Relaxed crystal structures

Ca(OH)2 (Pnma), relaxed in r2SCAN:
{"group": "Pnma", "cell": {"a": 9.399, "b": 3.647, "c": 5.762}, "sites": [["Ca", "4c", 0.1594, 0.25, 0.0943], ["O", "4c", 0.3996, 0.25, 0.3481], ["O", "4c", 0.3662, 0.25, 0.8614], ["H", "4c", 0.4083, 0.25, 0.1802], ["H", "4c", 0.4688, 0.25, 0.8578]]}
